Relaxed crystal structures

MnFeScO4 (Imma), relaxed in r2SCAN:
{"group": "Imma", "cell": {"a": 6.014, "b": 6.217, "c": 8.6}, "sites": [["Mn", "4e", 0, 0.25, 0.1284], ["Sc", "4b", 0, 0, 0.5], ["Fe", "4d", 0.25, 0.25, 0.75], ["O", "8h", 0, 0.9762, 0.2551], ["O", "8i", 0.2668, 0.25, 0.9867]]}

Mn2Fe6O11 (P1), relaxed in r2SCAN:
{"group": "P1", "cell": {"a": 5.036, "b": 5.579, "c": 7.172, "alpha": 84.74, "beta": 89.55, "gamma": 90.28}, "sites": [["Mn", "1a", 0.985, 0.28, 0.14], ["Mn", "1a", 0.4928, 0.1571, 0.3373], ["Fe", "1a", 0.9996, 0.7111, 0.3341], ["Fe", "1a", -0.0071, 0.2581, 0.6325], ["Fe", "1a", -0.0064, 0.6756, 0.8282], ["Fe", "1a", 0.5036, 0.7468, 0.6378], ["Fe", "1a", 0.494, 0.1794, 0.8357], ["Fe", "1a", 0.5033, 0.7727, 0.1236], ["O", "1a", 0.8241, 0.3045, 0.3859], ["O", "1a", 0.8655, 0.6141, 0.0919], ["O", "1a", 0.6872, 0.4606, 0.7414], ["O", "1a", 0.1488, 0.6207, 0.5686], ["O", "1a", 0.1517, 0.3147, 0.9005], ["O", "1a", 0.7986, -0.0327, 0.7387], ["O", "1a", 0.341, 0.8113, 0.8888], ["O", "1a", 0.3418, 0.1345, 0.5764], ["O", "1a", 0.1809, 1.0058, 0.2387], ["O", "1a", 0.6353, 0.1361, 0.0885], ["O", "1a", 0.6309, 0.7978, 0.3835]]}

Mn2FeO4 (Imma), relaxed in r2SCAN:
{"group": "Imma", "cell": {"a": 5.888, "b": 5.831, "c": 8.91}, "sites": [["Mn", "4e", 0, 0.25, 0.1234], ["Mn", "4b", 0, 0, 0.5], ["Fe", "4d", 0.25, 0.25, 0.75], ["O", "8h", 0, 0.9813, 0.2529], ["O", "8i", 0.2797, 0.25, 0.9872]]}

MnFeScO4 (P-4m2), relaxed in r2SCAN:
{"group": "P-4m2", "cell": {"a": 6.096, "c": 8.571}, "sites": [["Fe", "1a", 0, 0, 0], ["Fe", "1c", 0.5, 0.5, 0.5], ["Fe", "2g", 0, 0.5, 0.7435], ["Mn", "4j", 0.2481, 0, 0.6196], ["Sc", "4k", 0.2491, 0.5, 0.1324], ["O", "4j", 0.2605, 0, 0.8708], ["O", "4k", 0.2414, 0.5, 0.3727], ["O", "4k", 0.2644, 0.5, 0.8824], ["O", "4j", 0.2426, 0, 0.3768]]}

MnFeScO4 (P4122), relaxed in r2SCAN:
{"group": "P4_122", "cell": {"a": 6.077, "c": 8.608}, "sites": [["Mn", "4a", 0, 0.2391, 0], ["Sc", "4b", 0.5, 0.2369, 0], ["Fe", "4c", 0.2554, 0.2554, 0.375], ["O", "8d", 0.9991, 0.2503, 0.2466], ["O", "8d", 0.5153, 0.2517, 0.2442]]}

MnFeScO4 (Imma), relaxed in HSE06:
{"group": "Imma", "cell": {"a": 6.028, "b": 6.19, "c": 8.613}, "sites": [["Fe", "4e", 0, 0.25, 0.1309], ["Sc", "4b", 0, 0, 0.5], ["Mn", "4d", 0.25, 0.25, 0.75], ["O", "8h", 0, 0.9986, 0.2553], ["O", "8i", 0.262, 0.25, -0.0002]]}
